Relaxed structures: C2/c Bi2Se3O10(110) on P63/mmc MoS2(0001)

2 cells of Bi2Se3O10(110) on 15 of MoS2(0001), with [1-12] along [1-210]; the film is strained by +1.5% and −1.6% in the plane and +0.5% along its normal. The learned potential PET-MAD placed the film on the substrate, for up to three pairs of terminations. DFT then relaxed up to 6 Å on each side of the interface, with the rest of the substrate held and the rest of the film rigid, and the same atoms of each slab alone.

The interface (24 Bi, 60 Mo, 120 O, 120 S and 36 Se atoms), relaxed in r2SCAN+rVV10:
360
Lattice="-4.7622 -8.2483 0 11.1117 -8.2483 0 0 0 57.6" pbc="T T F"
S 3.174 -12.829 6.797
S 6.348 -12.829 6.797
S -1.589 -10.08 6.797
S 1.586 -10.08 6.797
S 4.761 -10.08 6.797
S 7.936 -10.08 6.797
S -3.176 -7.33 6.797
S -0.001 -7.33 6.797
S 3.174 -7.33 6.797
S 6.348 -7.33 6.797
S 9.523 -7.33 6.797
S -1.589 -4.581 6.797
S 1.586 -4.581 6.797
S 4.761 -4.581 6.797
S -0.001 -1.832 6.797
Mo 6.347 -14.663 8.353
Mo 1.585 -11.914 8.353
Mo 4.76 -11.914 8.353
Mo 7.935 -11.914 8.353
Mo -3.177 -9.164 8.353
Mo -0.002 -9.164 8.353
Mo 3.173 -9.164 8.353
Mo 6.347 -9.164 8.353
Mo 9.522 -9.164 8.353
Mo -1.59 -6.415 8.353
Mo 1.585 -6.415 8.353
Mo 4.76 -6.415 8.353
Mo 7.935 -6.415 8.353
Mo -0.002 -3.666 8.353
Mo 3.173 -3.666 8.353
S 3.173 -12.829 9.908
S 6.348 -12.829 9.908
S -1.589 -10.079 9.908
S 1.585 -10.079 9.908
S 4.76 -10.079 9.908
S 7.935 -10.079 9.908
S -3.177 -7.33 9.908
S -0.002 -7.33 9.908
S 3.173 -7.33 9.908
S 6.348 -7.33 9.908
S 9.522 -7.33 9.908
S -1.589 -4.58 9.908
S 1.585 -4.58 9.908
S 4.76 -4.58 9.908
S -0.002 -1.831 9.908
S 6.349 -14.664 12.958
S 1.587 -11.914 12.958
S 4.762 -11.914 12.958
S 7.937 -11.914 12.958
S -3.175 -9.165 12.958
S 0 -9.165 12.958
S 3.175 -9.165 12.958
S 6.349 -9.165 12.958
S 9.524 -9.165 12.958
S -1.587 -6.415 12.958
S 1.587 -6.415 12.958
S 4.762 -6.415 12.958
S 7.937 -6.415 12.958
S 0 -3.666 12.958
S 3.175 -3.666 12.958
Mo 3.175 -12.831 14.514
Mo 6.349 -12.831 14.514
Mo -1.587 -10.081 14.514
Mo 1.587 -10.081 14.514
Mo 4.762 -10.081 14.514
Mo 7.937 -10.081 14.514
Mo -3.175 -7.332 14.514
Mo 0 -7.332 14.514
Mo 3.175 -7.332 14.514
Mo 6.349 -7.332 14.514
Mo 9.524 -7.332 14.514
Mo -1.587 -4.582 14.514
Mo 1.587 -4.582 14.514
Mo 4.762 -4.582 14.514
Mo 0 -1.833 14.514
S 6.349 -14.664 16.07
S 1.587 -11.914 16.07
S 4.762 -11.914 16.07
S 7.937 -11.914 16.07
S -3.175 -9.165 16.07
S 0 -9.165 16.07
S 3.175 -9.165 16.07
S 6.349 -9.165 16.07
S 9.524 -9.165 16.07
S -1.587 -6.415 16.07
S 1.587 -6.415 16.07
S 4.762 -6.415 16.07
S 7.937 -6.415 16.07
S 0 -3.666 16.07
S 3.175 -3.666 16.07
S 3.175 -12.831 19.159
S 6.349 -12.831 19.159
S -1.587 -10.081 19.159
S 1.587 -10.081 19.159
S 4.762 -10.081 19.159
S 7.937 -10.081 19.159
S -3.175 -7.332 19.159
S 0 -7.332 19.159
S 3.175 -7.332 19.159
S 6.349 -7.332 19.159
S 9.524 -7.332 19.159
S -1.587 -4.582 19.159
S 1.587 -4.582 19.159
S 4.762 -4.582 19.159
S 0 -1.833 19.159
Mo 6.349 -14.664 20.715
Mo 1.587 -11.914 20.715
Mo 4.762 -11.914 20.715
Mo 7.937 -11.914 20.715
Mo -3.175 -9.165 20.715
Mo 0 -9.165 20.715
Mo 3.175 -9.165 20.715
Mo 6.349 -9.165 20.715
Mo 9.524 -9.165 20.715
Mo -1.587 -6.415 20.715
Mo 1.587 -6.415 20.715
Mo 4.762 -6.415 20.715
Mo 7.937 -6.415 20.715
Mo 0 -3.666 20.715
Mo 3.175 -3.666 20.715
S 3.175 -12.831 22.271
S 6.349 -12.831 22.271
S -1.587 -10.081 22.271
S 1.587 -10.081 22.271
S 4.762 -10.081 22.271
S 7.937 -10.081 22.271
S -3.175 -7.332 22.271
S 0 -7.332 22.271
S 3.175 -7.332 22.271
S 6.349 -7.332 22.271
S 9.524 -7.332 22.271
S -1.587 -4.582 22.271
S 1.587 -4.582 22.271
S 4.762 -4.582 22.271
S 0 -1.833 22.271
S 6.344 -14.668 25.329
S 1.589 -11.921 25.335
S 4.758 -11.919 25.34
S 7.934 -11.917 25.332
S -3.18 -9.182 25.333
S -0.005 -9.181 25.326
S 3.176 -9.177 25.327
S 6.346 -9.172 25.334
S 9.525 -9.173 25.337
S -1.59 -6.418 25.321
S 1.585 -6.412 25.321
S 4.762 -6.415 25.33
S 7.936 -6.418 25.336
S -0.002 -3.67 25.343
S 3.17 -3.671 25.339
Mo 3.174 -12.835 26.897
Mo 6.347 -12.832 26.888
Mo -1.59 -10.09 26.893
Mo 1.587 -10.084 26.883
Mo 4.76 -10.086 26.894
Mo 7.932 -10.084 26.888
Mo -3.175 -7.346 26.873
Mo 0.004 -7.343 26.867
Mo 3.16 -7.343 26.872
Mo 6.354 -7.342 26.885
Mo 9.519 -7.34 26.887
Mo -1.592 -4.587 26.889
Mo 1.584 -4.59 26.897
Mo 4.759 -4.576 26.891
Mo -0.003 -1.84 26.898
S 6.354 -14.675 28.423
S 1.588 -11.903 28.442
S 7.931 -11.911 28.437
S -3.175 -9.168 28.448
S 0.001 -9.166 28.44
S 3.169 -9.166 28.445
S -1.575 -6.438 28.41
S 1.579 -6.431 28.438
S 4.744 -6.428 28.395
S 4.763 -11.919 28.454
S 6.348 -9.169 28.451
S 9.519 -9.17 28.451
S 7.935 -6.425 28.451
S -0.008 -3.677 28.457
S 3.172 -3.67 28.456
O 5.819 -5.258 30.925
O -2.227 -5.029 30.946
Se 4.804 -6.575 31.347
Se -3.164 -6.407 31.337
O 3.259 -5.976 31.402
O 6.393 -14.107 31.517
O 3.864 -13.966 32.224
Se 0.938 -7.446 32.217
O 0.657 -5.747 32.16
Se 8.878 -7.427 32.252
O 2.453 -10.08 32.573
O 5.08 -9.204 32.646
O -2.974 -9.057 32.592
O -0.776 -1.835 32.621
O -0.579 -8.011 32.669
O 7.343 -7.952 32.685
Bi 2.044 -12.767 32.785
Bi -1.107 -4.471 32.794
O -2.749 -6.258 33.071
O 5.111 -6.303 33.109
O 1.212 -3.376 33.32
Se 0.701 -1.807 33.325
O 7.867 -11.663 33.409
O -0.084 -11.642 33.377
Se 3.884 -10.085 33.358
O 4.297 -11.679 33.48
O 1.863 -7.407 33.687
O 9.801 -7.402 33.72
Bi 5.894 -13.566 33.895
Bi 2.755 -5.356 33.864
Bi -1.936 -7.866 34.447
Bi 5.999 -7.879 34.489
O -0.882 -5.809 34.756
O 7.051 -5.808 34.758
Se 0.022 -11.043 34.923
Se 7.965 -11.04 34.945
O 3.887 -9.443 34.891
O 0.742 -1.262 34.894
O -0.19 -9.412 35.001
O 7.779 -9.404 34.986
O 7.047 -14.804 35.507
O 1.557 -11.234 35.502
O 3.87 -6.556 35.506
O -1.62 -2.998 35.538
O 6.796 -11.796 35.795
O 1.461 -5.243 35.809
O 3.638 -3.587 35.771
O 4.629 -13.487 35.851
Se 3.041 -13.732 36.294
Bi 2.092 -8.746 36.34
Bi 10.048 -8.749 36.335
Se -0.12 -5.487 36.283
O -0.039 -7.176 36.775
O 7.898 -7.176 36.775
Se 7.031 -14.256 37.172
O -2.258 -9.086 37.198
O 5.679 -9.086 37.198
Se 3.856 -6.007 37.172
O 3.299 -10.22 37.524
O -2.441 -6.259 37.484
O 5.496 -6.259 37.484
O 0.124 -1.972 37.524
O 6.281 -15.635 37.819
Se 4.937 -10.47 37.842
O 3.107 -7.387 37.819
Se 1.762 -2.222 37.842
O 0.884 -9.307 38.221
O 8.82 -9.307 38.221
Bi -1.189 -7.7 38.648
Bi 6.748 -7.7 38.648
Se 0.986 -10.955 38.809
Se 8.923 -10.955 38.809
O 2.721 -13.527 39.105
O -0.454 -5.279 39.105
O -0.653 -11.092 39.191
O 7.284 -11.092 39.191
O 5.373 -13.042 39.399
O 2.199 -4.794 39.399
O 4.864 -10.007 39.542
O 1.689 -1.759 39.542
Se 4.032 -13.693 40.081
O -2.976 -6.951 40.107
O 4.961 -6.951 40.107
Se 0.857 -5.444 40.081
O 1.714 -10.657 40.329
O 9.65 -10.657 40.329
O 0.973 -7.074 40.293
O 8.91 -7.074 40.293
Bi 2.797 -8.698 40.594
Bi 10.734 -8.698 40.594
Bi 6.066 -11.185 41.06
Bi 2.891 -2.937 41.06
O -0.789 -9.224 41.319
O 7.148 -9.224 41.319
O 7.889 -12.813 41.368
O 4.715 -4.564 41.368
O 3.899 -12.927 41.539
O 0.724 -4.679 41.539
Se -3.101 -6.195 41.57
Se 4.836 -6.195 41.57
O 3.996 -9.879 42.116
O 0.821 -1.631 42.116
O 6.674 -15.098 42.259
O 3.499 -6.85 42.259
O 1.577 -8.784 42.461
O 9.514 -8.784 42.461
O -1.782 -6.36 42.535
O 6.155 -6.36 42.535
Se -0.061 -8.93 42.84
Se 7.876 -8.93 42.84
Bi 2.113 -12.182 43.005
Bi -1.062 -3.934 43.005
O 0.032 -10.584 43.416
O 7.969 -10.584 43.416
O 5.749 -12.494 43.839
Se 3.927 -9.416 43.814
O 2.574 -4.246 43.839
Se 0.752 -1.167 43.814
O -2.371 -9.667 44.126
O 5.566 -9.667 44.126
O 3.37 -13.629 44.166
O 0.195 -5.38 44.166
Se 5.007 -13.878 44.484
O 3.177 -10.795 44.46
Se 1.833 -5.63 44.484
O 0.002 -2.546 44.46
O -2.221 -4.467 44.863
O 5.716 -4.467 44.863
Bi 6.774 -11.133 45.315
Bi 3.599 -2.885 45.315
Se -2.1 -6.144 45.373
Se 5.837 -6.144 45.373
O -3.688 -6.391 45.838
O 4.249 -6.391 45.838
O 2.111 -8.068 45.879
O 10.048 -8.068 45.879
O -0.591 -8.634 46.088
O 7.346 -8.634 46.088
O 4.984 -13.346 46.159
O 1.81 -5.098 46.159
O 1.124 -10.476 46.623
O 9.061 -10.476 46.623
Se 0.927 -8.839 46.7
Se 8.864 -8.839 46.7
O 4.972 -10.399 46.755
O 1.797 -2.151 46.755
O -1.339 -5.831 46.9
O 6.598 -5.831 46.9
Bi 2.878 -12.013 47.216
Bi -0.296 -3.765 47.216
Bi 6.153 -14.566 47.762
Bi 2.978 -6.318 47.762
O 6.989 -12.477 47.915
O 3.814 -4.229 47.915
O 1.01 -8.226 48.242
O 8.947 -8.226 48.242
Se 4.999 -9.809 48.307
O -3.373 -8.216 48.256
O 4.564 -8.216 48.256
Se 1.824 -1.56 48.307
O 3.67 -13.599 48.654
O 0.495 -5.351 48.654
Bi -1.09 -7.138 48.911
Bi 6.846 -7.138 48.911
O 1.488 -11.847 48.958
O 3.848 -10.73 49.042
O -1.478 -9.817 49.042
O 6.459 -9.817 49.042
O -1.687 -3.599 48.958
O 0.673 -2.481 49.042
Se 7.909 -12.434 49.381
O -2.907 -5.89 49.415
O 5.03 -5.89 49.415
Se 4.734 -4.185 49.381
O 5.634 -13.991 50.25
O 2.459 -5.743 50.25
Se 4.088 -13.433 50.402
Se 0.913 -5.184 50.402
O -0.063 -6.523 50.819
O 7.874 -6.523 50.819

The strained slab of C2/c Bi2Se3O10(110) alone (24 Bi, 120 O and 36 Se atoms), relaxed in r2SCAN+rVV10:
180
Lattice="-4.7622 -8.2483 0 11.1117 -8.2483 0 0 0 33.6" pbc="T T F"
O -2.194 -5.119 6.812
O 5.748 -5.135 6.816
Se -3.146 -6.475 7.231
Se 4.785 -6.481 7.238
O 6.41 -14.196 7.397
O 3.232 -5.943 7.395
O 3.846 -14.03 8.211
Se 0.96 -7.486 8.243
Se 8.897 -7.483 8.246
O 0.665 -5.786 8.207
O 2.389 -10.095 8.636
O -2.978 -9.102 8.6
O 4.974 -9.119 8.604
O -0.792 -1.845 8.643
Bi 2.027 -12.776 8.711
O -0.555 -8.066 8.676
O 7.378 -8.054 8.675
Bi -1.146 -4.525 8.707
O -2.723 -6.291 8.979
O 5.201 -6.295 8.987
O 4.341 -11.667 9.35
Se 3.862 -10.089 9.341
O 1.175 -3.411 9.332
Se 0.685 -1.836 9.339
O -0.054 -11.688 9.402
O 7.884 -11.69 9.401
O 1.88 -7.43 9.715
O 9.816 -7.429 9.716
Bi 5.883 -13.588 9.87
Bi 2.709 -5.343 9.869
Bi -1.943 -7.883 10.416
Bi 5.992 -7.885 10.42
O -0.907 -5.81 10.729
O 7.028 -5.81 10.73
Se 0.013 -11.063 10.941
Se 7.95 -11.062 10.938
O 3.914 -9.528 10.903
O 0.741 -1.286 10.904
O -0.199 -9.431 10.993
O 7.741 -9.43 10.986
O 7.051 -14.802 11.477
O 3.876 -6.554 11.477
O 1.526 -11.25 11.57
O -1.651 -3.002 11.573
O 4.618 -13.495 11.788
O 6.762 -11.83 11.75
O 1.442 -5.245 11.788
O 3.592 -3.588 11.754
Se 3.032 -13.749 12.256
Bi 2.099 -8.768 12.318
Bi 10.038 -8.769 12.317
Se -0.144 -5.5 12.256
O -0.036 -7.188 12.752
O 7.902 -7.188 12.752
Se 7.034 -14.267 13.15
Se 3.86 -6.019 13.15
O -2.255 -9.098 13.175
O 5.682 -9.098 13.175
O 3.302 -10.232 13.502
O -2.438 -6.271 13.462
O 5.499 -6.271 13.462
O 0.128 -1.984 13.502
O 6.285 -15.647 13.796
Se 4.94 -10.482 13.82
O 3.11 -7.398 13.796
Se 1.765 -2.234 13.82
O 0.887 -9.318 14.199
O 8.824 -9.318 14.199
Bi -1.186 -7.711 14.626
Bi 6.751 -7.711 14.626
Se 0.989 -10.967 14.787
Se 8.926 -10.967 14.787
O 2.724 -13.539 15.083
O -0.451 -5.29 15.083
O -0.65 -11.104 15.168
O 7.287 -11.104 15.168
O 5.376 -13.054 15.377
O 2.202 -4.806 15.377
O 4.867 -10.019 15.519
O 1.692 -1.77 15.519
Se 4.035 -13.704 16.058
O -2.973 -6.963 16.084
O 4.964 -6.963 16.084
Se 0.86 -5.456 16.058
O 1.717 -10.669 16.306
O 9.654 -10.669 16.306
O 0.976 -7.086 16.27
O 8.913 -7.086 16.27
Bi 2.801 -8.709 16.572
Bi 10.737 -8.709 16.572
Bi 6.069 -11.197 17.038
Bi 2.894 -2.948 17.038
O 7.893 -12.825 17.346
O -0.785 -9.236 17.297
O 7.152 -9.236 17.297
O 4.718 -4.576 17.346
O 3.902 -12.939 17.517
Se -3.098 -6.207 17.548
Se 4.839 -6.207 17.548
O 0.727 -4.691 17.517
O 3.999 -9.891 18.093
O 0.824 -1.642 18.093
O 6.677 -15.11 18.236
O 3.502 -6.862 18.236
O 1.58 -8.796 18.439
O 9.517 -8.796 18.439
O -1.779 -6.372 18.512
O 6.158 -6.372 18.512
Se -0.058 -8.942 18.817
Se 7.879 -8.942 18.817
Bi 2.116 -12.194 18.983
Bi -1.059 -3.946 18.983
O 0.035 -10.596 19.394
O 7.972 -10.596 19.394
O 5.752 -12.506 19.817
Se 3.93 -9.427 19.791
O 2.578 -4.258 19.817
Se 0.755 -1.179 19.791
O 3.373 -13.64 20.144
O -2.368 -9.679 20.103
O 5.569 -9.679 20.103
O 0.198 -5.392 20.144
O 3.18 -10.807 20.438
O 0.005 -2.558 20.438
Se 5.011 -13.89 20.462
Se 1.836 -5.642 20.462
O -2.218 -4.478 20.841
O 5.719 -4.478 20.841
Bi 6.777 -11.145 21.292
Bi 3.603 -2.897 21.292
Se -2.097 -6.156 21.351
Se 5.84 -6.156 21.351
O -3.685 -6.403 21.815
O 4.252 -6.403 21.815
O 2.114 -8.08 21.857
O 10.051 -8.08 21.857
O 4.988 -13.358 22.137
O -0.588 -8.646 22.065
O 7.349 -8.646 22.065
O 1.813 -5.109 22.137
O 1.127 -10.488 22.601
O 9.064 -10.488 22.601
O 4.975 -10.411 22.732
Se 0.93 -8.85 22.678
Se 8.867 -8.85 22.678
O 1.8 -2.163 22.732
O -1.336 -5.842 22.877
O 6.601 -5.842 22.877
Bi 2.882 -12.025 23.194
Bi -0.293 -3.777 23.194
Bi 6.156 -14.578 23.74
Bi 2.981 -6.33 23.74
O 6.992 -12.489 23.893
O 3.817 -4.241 23.893
O -3.369 -8.228 24.234
O 1.014 -8.238 24.22
O 4.568 -8.228 24.234
O 8.951 -8.238 24.22
Se 5.002 -9.82 24.284
Se 1.827 -1.572 24.284
O 3.674 -13.611 24.631
O 0.499 -5.363 24.631
O 1.491 -11.859 24.936
Bi -1.087 -7.149 24.889
Bi 6.85 -7.149 24.889
O -1.683 -3.611 24.936
O 3.851 -10.741 25.02
O -1.475 -9.829 25.02
O 6.462 -9.829 25.02
O 0.676 -2.493 25.02
Se 7.912 -12.445 25.358
O -2.904 -5.902 25.392
O 5.033 -5.902 25.392
Se 4.737 -4.197 25.358
O 5.637 -14.003 26.228
O 2.462 -5.755 26.228
Se 4.091 -13.444 26.38
Se 0.916 -5.196 26.38
O -0.06 -6.535 26.796
O 7.877 -6.535 26.796
